Relaxed point defects in AgLaO2 (R-3m)

Each is one defect in a periodic cell, named by the atoms that it adds and removes. Nearby atoms may have rearranged, and its site needn't be the most stable one. Unless it was free, the lattice is the bulk crystal's, which may come from another functional.

O in place of one La atom (Ag12La11O25, charge +1, atomic moments summing to 3.6 μB), loosely relaxed in r2SCAN:
48
Lattice="-7.6404 2.2056 -6.1524 -1.9101 -7.7196 -6.1524 -9.5505 1.1028 6.1524" pbc="T T T"
O -9.584 -5.542 -10.083
La -9.508 -3.268 -9.261
O -7.527 -4.335 -8.358
O -11.439 -4.285 -8.231
O -9.514 -1.131 -8.185
O -14.715 -4.577 -8.059
Ag -7.335 -4.241 -6.382
Ag -11.887 -4.11 -6.292
Ag -9.519 -0.909 -6.167
Ag -14.779 -4.51 -6.103
Ag -8.274 1.808 -5.789
O -7.245 -4.204 -4.432
O -11.881 -4.128 -4.341
O -3.716 -4.353 -4.177
O -13.249 -1.027 -4.2
O -5.608 -1.049 -4.162
O -9.52 -0.927 -4.156
O -15.228 -4.423 -4.148
O -11.294 2.128 -4.14
La -5.692 -5.487 -3.259
La -7.59 -2.192 -3.264
La -15.182 -2.142 -3.252
La -13.345 -5.44 -3.071
La -11.385 -2.184 -3.106
La -3.758 -2.178 -3.056
La -5.671 1.115 -3.086
La -13.307 1.151 -3.082
La -9.555 1.098 -2.78
O -5.707 -3.293 -2.102
O -13.374 -3.218 -2.061
O -15.214 -0.04 -2.052
O -7.529 -0.044 -2.069
O -11.511 -0.036 -1.98
O -3.822 0.031 -2.02
O -9.427 -2.75 -1.934
Ag -5.646 -3.262 -0.078
Ag -7.611 -0.52 -0.129
Ag -13.373 -3.177 -0.042
Ag -9.384 -2.838 0.022
Ag -15.157 -0.069 -0.031
Ag -3.657 -0.092 0
Ag -11.509 -0.014 0.041
O -7.589 -0.502 1.824
O -9.524 -3.258 1.985
O -11.405 0.031 2.05
La -9.468 -1.115 3.069
O -9.256 1.279 4.058
O -10.427 0.593 4.55

O in place of one La atom (Ag12La11O25, charge -1, atomic moments summing to 1.8 μB), loosely relaxed in r2SCAN:
48
Lattice="-7.6404 2.2056 -6.1524 -1.9101 -7.7196 -6.1524 -9.5505 1.1028 6.1524" pbc="T T T"
O -9.524 -5.509 -10.076
La -9.51 -3.263 -9.226
O -7.556 -4.358 -8.298
O -11.432 -4.337 -8.245
O -9.522 -1.097 -8.21
O -14.808 -4.59 -8.057
Ag -7.328 -4.256 -6.311
Ag -11.756 -4.193 -6.283
Ag -9.532 -0.948 -6.187
Ag -14.915 -4.506 -6.088
Ag -7.997 1.978 -5.848
O -7.222 -4.204 -4.345
O -11.835 -4.139 -4.329
O -9.542 -0.994 -4.168
O -15.255 -4.387 -4.105
O -3.731 -4.372 -4.13
O -13.284 -1.053 -4.13
O -5.628 -1.037 -4.137
O -11.352 2.169 -4.144
La -5.738 -5.479 -3.177
La -7.606 -2.222 -3.247
La -13.327 -5.479 -3.128
La -15.191 -2.151 -3.133
La -11.393 -2.204 -3.068
La -3.78 -2.184 -3.068
La -5.664 1.112 -3.051
La -13.335 1.165 -3.073
La -9.553 1.095 -2.935
O -7.566 -0.03 -2.104
O -13.353 -3.28 -2.034
O -5.705 -3.27 -2.043
O -15.254 0.008 -2.036
O -11.474 -0.004 -2.035
O -3.791 0.019 -2.04
O -9.443 -2.775 -1.919
Ag -7.621 -0.491 -0.156
Ag -13.374 -3.253 -0.007
Ag -5.673 -3.239 -0.012
Ag -9.41 -2.912 0.047
Ag -15.213 -0.015 -0.012
Ag -11.505 -0.012 -0.015
Ag -3.672 -0.049 -0.014
O -7.589 -0.504 1.801
O -9.513 -3.302 2.024
O -11.457 0.008 1.999
La -9.504 -1.081 3.021
O -9.196 1.302 3.703
O -10.273 0.689 4.509

O in place of one La atom (Ag12La11O25, charge -3), loosely relaxed in r2SCAN:
48
Lattice="-7.6404 2.2056 -6.1524 -1.9101 -7.7196 -6.1524 -9.5505 1.1028 6.1524" pbc="T T T"
O -9.51 -5.506 -10.137
La -9.515 -3.283 -9.233
O -11.411 -4.374 -8.286
O -7.584 -4.379 -8.271
O -9.53 -1.135 -8.21
O -14.838 -4.581 -8.084
Ag -11.713 -4.219 -6.299
Ag -7.349 -4.245 -6.278
Ag -9.523 -1.006 -6.184
Ag -15.01 -4.468 -6.106
Ag -5.686 -1.163 -6.14
Ag -13.318 -1.079 -6.133
Ag -8.089 1.932 -5.882
O -7.222 -4.176 -4.304
O -11.891 -4.105 -4.331
O -9.522 -1.025 -4.161
O -11.376 2.168 -4.158
O -15.287 -4.384 -4.101
O -3.74 -4.357 -4.122
O -17.16 -1.133 -4.112
O -13.324 -1.078 -4.097
O -5.639 -1.069 -4.113
La -13.31 -5.483 -3.175
La -5.75 -5.501 -3.144
La -11.392 -2.25 -3.092
La -15.212 -2.173 -3.133
La -7.628 -2.244 -3.131
La -5.68 1.11 -3.069
La -13.365 1.177 -3.07
La -3.774 -2.187 -3.035
La -9.552 1.097 -2.96
O -11.458 -0.013 -2.068
O -7.583 0.017 -2.119
O -3.829 0.02 -2.051
O -13.372 -3.306 -2.018
O -5.682 -3.293 -2.015
O -15.277 -0.014 -2.01
O -9.486 -2.877 -1.949
Ag -7.585 -0.312 -0.13
Ag -13.385 -3.244 0.004
Ag -9.469 -3.068 0.032
Ag -11.505 -0.042 -0.05
Ag -3.72 -0.049 -0.027
O -7.567 -0.509 1.84
O -11.485 -0.026 1.965
La -9.479 -1.072 2.976
O -9.303 1.243 3.726
O -10.433 0.589 4.487

O in place of one La atom (Ag12La11O25, charge -5), loosely relaxed in r2SCAN:
48
Lattice="-7.6404 2.2056 -6.1524 -1.9101 -7.7196 -6.1524 -9.5505 1.1028 6.1524" pbc="T T T"
O -9.475 -5.472 -10.261
La -9.5 -3.25 -9.235
O -11.366 -4.42 -8.259
O -7.632 -4.415 -8.206
O -9.466 -1.166 -8.132
O -14.968 -4.496 -8.04
Ag -7.387 -4.278 -6.211
Ag -11.606 -4.219 -6.247
Ag -15.099 -4.362 -6.065
Ag -9.428 -1.104 -6.116
Ag -7.906 2.052 -6.091
Ag -3.861 -4.367 -6.024
Ag -5.695 -1.171 -6.026
Ag -13.43 -1.148 -5.962
O -11.872 -3.852 -4.298
O -7.212 -4.176 -4.24
O -15.267 -4.336 -4.062
O -17.121 -1.147 -4.056
O -9.506 -1.085 -4.096
O -11.412 2.224 -4.099
O -3.797 -4.36 -3.983
O -5.663 -1.12 -3.986
O -13.324 -1.095 -3.928
La -13.141 -5.602 -3.404
La -9.5 1.125 -3.082
La -5.65 1.111 -3.096
La -5.754 -5.501 -3.04
La -15.201 -2.163 -2.96
La -7.633 -2.241 -3.048
La -11.411 -2.223 -2.869
La -13.348 1.141 -2.883
La -3.817 -2.207 -2.707
O -7.592 0.089 -2.111
O -11.326 0.074 -2.036
O -3.833 0.102 -1.983
O -13.369 -3.318 -1.896
O -9.452 -2.997 -1.88
O -15.272 0.002 -1.896
O -5.817 -3.364 -1.846
Ag -7.536 -0.253 -0.105
Ag -11.527 -0.038 0.006
Ag -3.76 0.105 0.033
Ag -9.407 -3.188 0.093
O -9.759 0.967 1.378
O -7.36 -0.695 1.838
O -11.946 -0.279 2.01
La -9.514 -0.871 2.746
O -10.052 0.812 4.253

O in place of one La atom (Ag12La11O25, charge -2, atomic moments summing to 0.9 μB), loosely relaxed in r2SCAN:
48
Lattice="-7.6404 2.2056 -6.1524 -1.9101 -7.7196 -6.1524 -9.5505 1.1028 6.1524" pbc="T T T"
O -9.526 -5.511 -10.123
La -9.517 -3.281 -9.232
O -11.434 -4.365 -8.266
O -7.582 -4.381 -8.285
O -9.529 -1.128 -8.207
O -14.854 -4.574 -8.084
Ag -7.358 -4.252 -6.292
Ag -11.764 -4.197 -6.295
Ag -9.514 -1.004 -6.18
Ag -14.969 -4.491 -6.107
Ag -13.318 -1.08 -6.144
Ag -8.08 1.938 -5.875
O -7.238 -4.185 -4.319
O -11.845 -4.131 -4.331
O -9.53 -1.026 -4.156
O -11.374 2.165 -4.15
O -15.273 -4.393 -4.111
O -3.738 -4.369 -4.127
O -17.16 -1.12 -4.118
O -13.316 -1.077 -4.109
O -5.643 -1.066 -4.121
La -13.324 -5.488 -3.151
La -5.75 -5.488 -3.174
La -7.622 -2.245 -3.167
La -15.216 -2.176 -3.126
La -11.4 -2.236 -3.078
La -5.685 1.107 -3.071
La -13.357 1.16 -3.065
La -3.782 -2.195 -3.046
La -9.552 1.09 -2.96
O -11.464 -0.012 -2.056
O -7.582 -0.008 -2.102
O -13.37 -3.304 -2.028
O -5.694 -3.295 -2.023
O -15.275 -0.011 -2.023
O -3.824 0.017 -2.049
O -9.481 -2.879 -1.942
Ag -7.595 -0.37 -0.13
Ag -13.383 -3.255 -0.003
Ag -9.469 -3.021 0.036
Ag -15.24 -0.053 0.003
Ag -11.506 -0.041 -0.036
Ag -3.711 -0.04 -0.021
O -7.573 -0.47 1.836
O -11.479 -0.018 1.978
La -9.498 -1.083 2.998
O -9.276 1.259 3.736
O -10.4 0.608 4.492

O in place of one La atom (Ag12La11O25, charge -4, atomic moments summing to 0.9 μB), loosely relaxed in r2SCAN:
48
Lattice="-7.6404 2.2056 -6.1524 -1.9101 -7.7196 -6.1524 -9.5505 1.1028 6.1524" pbc="T T T"
O -9.503 -5.499 -10.255
La -9.512 -3.275 -9.251
O -11.375 -4.399 -8.25
O -7.653 -4.422 -8.205
O -9.452 -1.142 -8.156
O -14.951 -4.514 -8.024
Ag -7.444 -4.309 -6.203
Ag -11.559 -4.214 -6.229
Ag -9.433 -1.087 -6.127
Ag -7.858 2.071 -6.105
Ag -15.105 -4.367 -6.049
Ag -3.844 -4.39 -6.045
Ag -13.418 -1.14 -5.977
Ag -5.719 -1.142 -6.042
O -11.795 -3.987 -4.252
O -7.252 -4.201 -4.232
O -9.509 -1.075 -4.101
O -11.406 2.206 -4.099
O -15.259 -4.338 -4.036
O -3.791 -4.339 -4.007
O -17.109 -1.142 -4.041
O -5.642 -1.13 -4.004
O -13.356 -1.102 -3.94
La -13.198 -5.555 -3.287
La -7.64 -2.26 -3.05
La -5.672 1.109 -3.095
La -5.766 -5.499 -3.046
La -9.513 1.116 -3.03
La -15.22 -2.176 -2.934
La -11.404 -2.232 -2.928
La -13.358 1.155 -2.922
La -3.819 -2.217 -2.764
O -7.581 0.063 -2.094
O -11.376 0.042 -2.01
O -3.8 0.091 -2
O -13.36 -3.364 -1.919
O -5.78 -3.338 -1.863
O -9.471 -2.982 -1.876
O -15.324 0.037 -1.916
Ag -7.51 -0.187 -0.072
Ag -11.547 -0.061 0.026
Ag -3.738 0.082 0.028
Ag -9.42 -3.194 0.099
O -9.851 0.921 1.141
O -7.431 -0.505 1.906
O -11.803 -0.21 2.042
La -9.491 -0.943 2.865
O -9.952 0.868 4.22

Ag in place of one O atom (Ag13La12O23, charge +1), relaxed in r2SCAN:
48
Lattice="-7.6404 2.2056 -6.1524 -1.9101 -7.7196 -6.1524 -9.5505 1.1028 6.1524" pbc="T T T"
La -9.538 -3.151 -9.045
O -7.703 -4.455 -8.228
O -11.417 -4.422 -8.207
O -9.514 -1.025 -8.134
Ag -11.46 -4.407 -6.162
Ag -7.646 -4.45 -6.179
Ag -15.337 -4.422 -6.13
Ag -3.803 -4.377 -6.094
Ag -9.512 -0.951 -6.084
Ag -5.781 -1.025 -6.14
Ag -3.133 -7.047 -5.44
O -15.244 -4.429 -4.09
O -11.51 -4.386 -4.129
O -7.587 -4.382 -4.144
O -13.413 -1.1 -4.08
O -5.714 -1.105 -4.096
O -3.809 -4.371 -4.04
O -9.595 -1.058 -4.041
O -11.498 2.183 -4.035
La -9.554 -5.498 -3.161
La -15.309 -2.209 -3.086
La -11.498 -2.227 -3.066
La -7.664 -2.195 -3.074
La -5.642 1.069 -3.058
La -13.323 -5.519 -2.988
La -5.745 -5.5 -3.038
La -3.844 -2.187 -3.003
La -13.437 1.106 -3.033
La -9.683 1.035 -2.884
O -9.563 -3.317 -2.058
O -7.624 0.093 -2.109
O -7.677 -6.587 -2.015
O -13.4 -3.287 -1.982
O -5.771 -3.297 -2.005
O -15.358 0.015 -2.029
O -11.529 -0.018 -1.974
O -3.868 0.039 -1.966
Ag -7.557 0.062 -0.066
Ag -16.241 2.817 -0.087
Ag -9.617 -3.406 -0.008
Ag -5.775 -3.291 0.033
Ag -11.585 -0.002 0.057
Ag -3.883 0 0.076
O -9.6 -3.343 2.046
O -7.584 -0.01 1.963
O -11.547 0.027 2.08
La -9.546 -1.053 2.948
O -9.471 1.076 3.98

Ag in place of one O atom (Ag13La12O23, charge +3), loosely relaxed in r2SCAN:
48
Lattice="-7.6404 2.2056 -6.1524 -1.9101 -7.7196 -6.1524 -9.5505 1.1028 6.1524" pbc="T T T"
La -9.571 -3.139 -8.992
O -11.427 -4.413 -8.226
O -7.733 -4.442 -8.198
O -9.528 -1.049 -8.076
Ag -2.9 -6.816 -6.334
Ag -11.436 -4.376 -6.181
Ag -7.688 -4.396 -6.148
Ag -15.256 -4.335 -6.139
Ag -3.863 -4.317 -6.091
Ag -13.44 -1.154 -6.102
Ag -5.694 -1.182 -6.063
Ag -9.574 -1.012 -6.029
O -15.351 -4.408 -4.111
O -11.479 -4.385 -4.146
O -7.631 -4.356 -4.113
O -3.786 -4.351 -4.062
O -13.452 -1.123 -4.059
O -5.698 -1.065 -4.034
O -9.611 -1.036 -3.993
O -11.445 2.163 -4.035
La -13.386 -5.491 -3.277
La -9.54 -5.444 -3.151
La -5.747 -5.491 -3.073
La -13.453 1.109 -3.097
La -15.332 -2.194 -3.035
La -11.519 -2.226 -3.043
La -7.676 -2.178 -3.018
La -3.855 -2.198 -2.934
La -9.741 1.021 -2.788
La -5.61 1.045 -2.843
O -7.678 -6.586 -2.015
O -13.436 -3.373 -1.974
O -9.587 -3.313 -2.018
O -5.775 -3.32 -1.991
O -15.36 0.034 -1.951
O -11.603 -0.02 -1.962
O -7.642 0.116 -2.05
O -3.745 0.066 -1.934
Ag -15.854 2.485 -0.457
Ag -9.648 -3.387 0.026
Ag -7.652 0.099 0
Ag -11.638 -0.068 0.064
Ag -3.685 0.012 0.103
O -7.688 0.03 2.036
O -9.634 -3.328 2.078
O -11.541 -0.026 2.087
La -9.589 -1.089 2.968
O -9.575 1.13 4.229

Ag in place of one O atom (Ag13La12O23, charge -1), loosely relaxed in r2SCAN:
48
Lattice="-7.6404 2.2056 -6.1524 -1.9101 -7.7196 -6.1524 -9.5505 1.1028 6.1524" pbc="T T T"
La -9.54 -3.122 -9.382
O -11.329 -4.426 -8.294
O -7.784 -4.421 -8.295
O -9.542 -1.161 -8.092
Ag -15.456 -4.428 -6.169
Ag -7.746 -4.401 -6.249
Ag -11.306 -4.329 -6.248
Ag -9.651 -1.155 -6.053
Ag -13.389 -1.087 -6.098
Ag -7.69 0.763 -5.446
O -7.557 -4.404 -4.222
O -11.445 -4.339 -4.219
O -15.37 -4.447 -4.131
O -13.358 -1.081 -4.072
O -3.932 -4.287 -3.964
O -9.682 -1.086 -4.006
O -5.593 -1.101 -3.989
O -17.093 -0.927 -3.968
O -11.427 2.156 -4.008
La -13.337 -5.489 -3.181
La -9.533 -5.478 -3.159
La -5.715 -5.494 -3.062
La -15.3 -2.184 -3.097
La -7.653 -2.199 -3.149
La -13.398 1.099 -3.042
La -11.499 -2.278 -2.944
La -3.821 -2.218 -2.882
La -9.667 1.024 -2.851
La -5.613 1.063 -2.915
O -9.421 -3.301 -2.178
O -7.667 -6.589 -2.053
O -13.51 -3.338 -2.146
O -5.832 -3.312 -1.971
O -7.631 0.032 -2.041
O -15.201 -0.01 -1.932
O -11.516 -0.028 -1.913
O -3.743 0.076 -1.932
Ag -11.408 -5.573 -0.074
Ag -12.832 -3.24 0.009
Ag -10.06 -3.194 0.007
Ag -7.625 -0.015 0.007
Ag -11.526 -0.292 0.121
Ag -3.673 -0.02 0.107
Ag -15.15 0.054 0.108
O -7.623 -0.052 2.039
O -11.483 -0.106 2.15
La -9.512 -1.041 3.287
O -9.53 1.236 3.94

Ag in place of one O atom (Ag13La12O23, charge -3), relaxed in r2SCAN:
48
Lattice="-7.6404 2.2056 -6.1524 -1.9101 -7.7196 -6.1524 -9.5505 1.1028 6.1524" pbc="T T T"
La -9.534 -3.164 -9.024
O -7.672 -4.511 -8.427
O -11.451 -4.464 -8.335
Ag -8.21 -4.161 -6.214
Ag -15.637 -4.845 -6.116
Ag -10.943 -4.082 -6.108
Ag -9.553 -1.749 -6.071
Ag -13.333 -1.067 -6.111
Ag -3.342 -6.889 -5.417
O -7.488 -4.406 -4.119
O -13.363 -1.069 -4.093
O -15.049 -4.444 -3.972
O -11.602 -4.436 -3.975
O -3.794 -4.278 -4.007
O -5.677 -1.238 -4.026
O -9.569 -0.98 -3.959
O -11.588 2.067 -4.004
La -9.515 -5.502 -3.215
La -11.466 -2.232 -3.15
La -7.628 -2.21 -3.179
La -5.569 1.053 -3.203
La -5.738 -5.533 -3.081
La -15.299 -2.244 -3.139
La -3.821 -2.192 -2.915
La -9.694 1.036 -2.865
La -13.479 1.111 -2.908
La -13.285 -5.494 -2.77
O -7.61 -6.537 -2.12
O -9.535 -3.334 -2.099
O -1.812 -3.172 -2.068
O -15.403 -0.106 -2.144
O -7.572 0.129 -2.146
O -5.777 -3.325 -1.971
O -13.359 -3.147 -1.936
O -11.557 -0.042 -1.911
O -3.903 0.02 -1.919
Ag -9.636 -3.414 -0.066
Ag -7.475 0.116 -0.111
Ag -15.142 0.484 -0.012
Ag -16.447 2.912 0.004
Ag -13.275 -3.098 0.098
Ag -3.994 -0.093 0.111
Ag -11.739 0.045 0.111
O -7.555 -0.022 1.912
O -9.603 -3.328 1.962
O -11.571 0.104 2.124
La -9.549 -1.076 2.947
O -9.396 1.03 3.941

Ag in place of one O atom (Ag13La12O23, charge +2, atomic moments summing to 0.6 μB), loosely relaxed in r2SCAN:
48
Lattice="-7.6404 2.2056 -6.1524 -1.9101 -7.7196 -6.1524 -9.5505 1.1028 6.1524" pbc="T T T"
La -9.569 -3.172 -9.096
O -11.428 -4.413 -8.23
O -7.737 -4.447 -8.213
O -9.541 -1.084 -8.117
Ag -11.437 -4.396 -6.18
Ag -7.713 -4.408 -6.158
Ag -15.242 -4.354 -6.125
Ag -3.823 -4.395 -6.105
Ag -5.73 -1.158 -6.084
Ag -13.44 -1.133 -6.102
Ag -9.551 -1.039 -6.069
Ag -2.886 -7.035 -6.017
O -15.301 -4.401 -4.092
O -11.482 -4.384 -4.138
O -7.642 -4.363 -4.117
O -3.816 -4.349 -4.064
O -13.446 -1.102 -4.06
O -9.596 -1.059 -4.031
O -5.714 -1.098 -4.048
O -11.496 2.188 -4.048
La -13.36 -5.498 -3.145
La -9.557 -5.456 -3.121
La -5.752 -5.489 -3.07
La -11.516 -2.21 -3.058
La -13.444 1.114 -3.061
La -15.329 -2.194 -3.037
La -7.675 -2.183 -3.022
La -3.851 -2.196 -2.962
La -9.702 1.057 -2.914
La -5.642 1.058 -2.947
O -7.651 0.117 -2.066
O -7.673 -6.58 -2.005
O -13.415 -3.33 -1.991
O -9.592 -3.299 -2.026
O -5.776 -3.313 -1.99
O -15.357 0.032 -1.968
O -11.532 0.011 -1.984
O -3.814 0.062 -1.96
Ag -15.931 2.572 -0.27
Ag -9.634 -3.363 0.021
Ag -7.654 0.109 -0.01
Ag -11.569 -0.017 0.052
Ag -3.757 0.033 0.079
O -7.673 0.026 2.034
O -9.602 -3.304 2.072
O -11.535 -0.007 2.083
La -9.59 -1.068 3.009
O -9.581 1.141 4.196

Ag in place of one O atom (Ag13La12O23, charge -2, atomic moments summing to 0.6 μB), relaxed in r2SCAN:
48
Lattice="-7.6404 2.2056 -6.1524 -1.9101 -7.7196 -6.1524 -9.5505 1.1028 6.1524" pbc="T T T"
La -9.544 -3.155 -9.021
O -7.664 -4.505 -8.404
O -11.435 -4.46 -8.307
O -15.327 -4.409 -8.165
Ag -8.165 -4.118 -6.181
Ag -15.391 -4.501 -6.101
Ag -3.804 -4.27 -6.052
Ag -10.912 -4.064 -6.1
Ag -9.5 -1.726 -6.079
Ag -3.209 -6.953 -5.451
O -7.489 -4.457 -4.067
O -5.692 -1.166 -4.117
O -13.402 -1.092 -4.099
O -15.117 -4.458 -4.045
O -11.605 -4.444 -3.982
O -3.839 -4.303 -3.998
O -9.6 -0.977 -3.957
O -11.58 2.131 -3.997
La -9.543 -5.497 -3.212
La -7.664 -2.22 -3.198
La -5.617 1.066 -3.152
La -15.318 -2.237 -3.105
La -11.477 -2.234 -3.138
La -5.733 -5.522 -3.008
La -3.829 -2.176 -2.969
La -13.462 1.096 -2.997
La -9.694 1.04 -2.872
La -13.295 -5.505 -2.797
O -9.543 -3.327 -2.094
O -1.851 -3.154 -2.101
O -15.386 -0.026 -2.077
O -7.583 0.095 -2.145
O -5.787 -3.266 -1.99
O -13.397 -3.182 -1.945
O -11.568 -0.037 -1.941
O -3.915 0.028 -1.935
Ag -7.501 0.082 -0.11
Ag -9.599 -3.407 -0.049
Ag -5.752 -3.266 0.029
Ag -15.321 0.115 -0.02
Ag -16.296 2.835 -0.006
Ag -11.65 0.004 0.083
Ag -3.937 -0.025 0.109
O -7.567 -0.011 1.914
O -9.574 -3.317 1.99
O -11.552 0.112 2.097
La -9.568 -1.054 2.933
O -9.408 1.034 3.979

Ag in place of one La atom (Ag13La11O24, charge -2), loosely relaxed in r2SCAN:
48
Lattice="-7.6404 2.2056 -6.1524 -1.9101 -7.7196 -6.1524 -9.5505 1.1028 6.1524" pbc="T T T"
O -9.559 -5.535 -10.253
La -9.55 -3.314 -9.235
O -11.446 -4.425 -8.268
O -7.65 -4.426 -8.257
O -9.543 -1.119 -8.181
O -15.106 -4.469 -8.144
Ag -11.658 -4.318 -6.256
Ag -7.474 -4.315 -6.248
Ag -15.179 -4.417 -6.124
Ag -3.829 -4.379 -6.143
Ag -5.731 -1.175 -6.126
Ag -13.343 -1.134 -6.121
Ag -9.544 -1.115 -6.148
Ag -7.727 2.172 -6.121
O -11.828 -4.206 -4.271
O -7.295 -4.213 -4.269
O -15.313 -4.418 -4.101
O -3.777 -4.386 -4.115
O -17.195 -1.118 -4.102
O -13.374 -1.108 -4.087
O -9.544 -1.13 -4.114
O -5.706 -1.126 -4.095
O -11.46 2.154 -4.147
La -5.77 -5.521 -3.152
La -13.331 -5.508 -3.126
La -11.442 -2.28 -3.079
La -7.661 -2.301 -3.062
La -15.276 -2.211 -3.103
La -13.397 1.117 -3.065
La -9.567 1.076 -3.068
La -5.742 1.078 -3.093
La -3.812 -2.213 -3.043
Ag -9.544 -5.722 -2.079
O -7.643 0.005 -2.077
O -3.841 -0.001 -2.052
O -13.407 -3.312 -2.014
O -9.557 -3.254 -1.999
O -5.698 -3.336 -2.002
O -15.299 -0.036 -2.002
O -11.455 -0.014 -2.036
Ag -7.623 -0.151 -0.054
Ag -9.555 -3.332 0.02
Ag -11.484 -0.02 -0.009
Ag -3.817 -0.036 -0.023
O -7.626 -0.349 1.939
O -11.478 -0.032 2.023
La -9.513 -1.065 3.054
O -9.709 1.039 4.166

Ag in place of one La atom (Ag13La11O24, charge -1, atomic moments summing to 0.9 μB), loosely relaxed in r2SCAN:
48
Lattice="-7.6404 2.2056 -6.1524 -1.9101 -7.7196 -6.1524 -9.5505 1.1028 6.1524" pbc="T T T"
O -9.535 -5.553 -10.29
La -9.545 -3.316 -9.273
O -11.44 -4.44 -8.308
O -15.168 -4.421 -8.152
O -7.661 -4.408 -8.235
O -9.518 -1.128 -8.155
Ag -11.598 -4.317 -6.287
Ag -7.549 -4.281 -6.209
Ag -15.294 -4.338 -6.136
Ag -13.32 -1.172 -6.083
Ag -9.494 -1.212 -6.108
Ag -5.795 -1.194 -6.092
O -11.766 -4.232 -4.295
O -7.404 -4.239 -4.212
O -15.346 -4.403 -4.103
O -3.788 -4.378 -4.118
O -9.51 -1.196 -4.056
O -11.482 2.138 -4.13
O -5.772 -1.164 -4.04
O -13.356 -1.088 -4.044
La -13.352 -5.506 -3.158
La -5.759 -5.526 -3.153
La -11.449 -2.312 -3.069
La -15.275 -2.213 -3.07
La -9.546 1.056 -3.096
La -5.75 1.073 -3.053
La -7.651 -2.323 -2.962
La -3.822 -2.229 -3.023
La -13.358 1.126 -2.981
Ag -9.542 -5.671 -2.933
O -9.584 -3.642 -2.06
O -5.688 -3.377 -1.967
O -13.397 -3.335 -2.025
O -15.299 -0.007 -1.991
O -11.433 -0.028 -2.021
O -3.822 -0.005 -2.049
O -7.661 0.007 -1.95
Ag -11.454 -6.572 -0.019
Ag -9.568 -3.576 -0.023
Ag -13.366 -3.297 0.004
Ag -11.443 -0.062 0.011
Ag -3.836 -0.036 -0.013
Ag -7.636 0.151 0.097
O -9.522 -3.278 2.006
O -11.464 -0.057 2.048
O -7.615 0.112 2.142
La -9.534 -1.061 3.115
O -9.644 1.108 4.115

La in place of one O atom (Ag12La13O23, charge +3), loosely relaxed in r2SCAN:
48
Lattice="-7.6404 2.2056 -6.1524 -1.9101 -7.7196 -6.1524 -9.5505 1.1028 6.1524" pbc="T T T"
La -9.507 -3.143 -8.945
O -7.683 -4.474 -8.162
O -15.266 -4.388 -8.072
O -11.399 -4.411 -8.119
O -9.374 -0.936 -7.976
La -7.613 -0.103 -6.447
Ag -7.68 -4.531 -6.093
Ag -11.444 -4.389 -6.055
Ag -10.614 -1.566 -6.08
Ag -15.185 -4.385 -6.024
Ag -3.673 -4.377 -5.983
Ag -1.926 -6.961 -5.606
O -6.044 -0.867 -4.536
O -9.236 -0.822 -4.514
O -17.21 -1.172 -4.098
O -13.429 -1.082 -4.05
O -11.494 -4.471 -3.996
O -15.13 -4.409 -3.97
O -7.655 -4.425 -4.039
O -11.524 2.249 -4.007
O -3.733 -4.319 -3.937
La -7.656 -2.145 -3.122
La -5.608 1.099 -3.096
La -5.731 -5.47 -2.988
La -15.308 -2.208 -3
La -11.537 -2.243 -3.003
La -9.645 1.125 -3.036
La -13.408 1.157 -2.993
La -9.529 -5.525 -2.93
La -3.749 -2.181 -2.916
La -13.311 -5.558 -2.816
O -7.616 0.144 -2.154
O -9.573 -3.228 -2.06
O -11.443 0.003 -2.05
O -5.733 -3.173 -1.995
O -3.892 0.004 -1.958
O -13.326 -3.263 -1.879
O -15.546 0.101 -1.877
Ag -7.449 0.214 -0.11
Ag -9.672 -3.497 -0.011
Ag -14.385 -0.693 -0.013
Ag -11.618 0.09 -0.024
Ag -5.745 -3.248 0.054
Ag -3.936 0.036 0.099
O -7.502 0.104 1.942
O -11.578 0.096 2.01
La -9.504 -1.037 2.466
O -9.538 0.629 4.195

La in place of one O atom (Ag12La13O23, charge +5), loosely relaxed in r2SCAN:
48
Lattice="-7.6404 2.2056 -6.1524 -1.9101 -7.7196 -6.1524 -9.5505 1.1028 6.1524" pbc="T T T"
La -9.516 -3.073 -8.772
O -7.711 -4.473 -8.152
O -11.335 -4.461 -8.134
O -15.268 -4.446 -8.127
O -9.303 -0.873 -7.923
La -7.732 0.008 -6.503
Ag -7.615 -4.507 -6.096
Ag -15.286 -4.441 -6.084
Ag -11.399 -4.447 -6.07
Ag -13.462 -1.139 -6.094
Ag -3.818 -4.343 -5.989
Ag -10.808 -0.764 -5.813
O -8.983 -0.544 -4.586
O -17.287 -1.235 -4.154
O -7.578 -4.439 -4.061
O -13.456 -1.174 -4.058
O -5.635 -1.077 -4.145
O -15.293 -4.451 -4.03
O -11.458 -4.486 -4.019
O -3.681 -4.41 -3.957
O -11.43 2.143 -3.974
La -13.381 -5.573 -3.118
La -9.456 -5.52 -3.052
La -7.589 -2.198 -3.114
La -5.698 -5.55 -2.982
La -15.353 -2.254 -3.024
La -3.813 -2.198 -2.974
La -13.407 1.103 -3.037
La -11.602 -2.336 -2.949
La -9.667 1.028 -2.796
La -5.553 1.009 -2.821
O -9.537 -3.237 -2.073
O -7.594 0.035 -2.08
O -5.743 -3.278 -1.971
O -11.519 -0.108 -2.035
O -13.404 -3.363 -1.886
O -3.749 -0.028 -1.889
O -15.577 0.084 -1.908
Ag -11.593 -5.227 -0.391
Ag -9.553 -3.399 -0.043
Ag -14.597 -0.394 -0.009
Ag -11.664 -0.066 -0.016
Ag -7.49 0.092 -0.049
Ag -3.76 -0.073 0.149
O -11.533 -0.016 2.003
O -7.564 0.041 1.984
La -9.517 -1.119 2.478
O -9.58 0.831 4.372
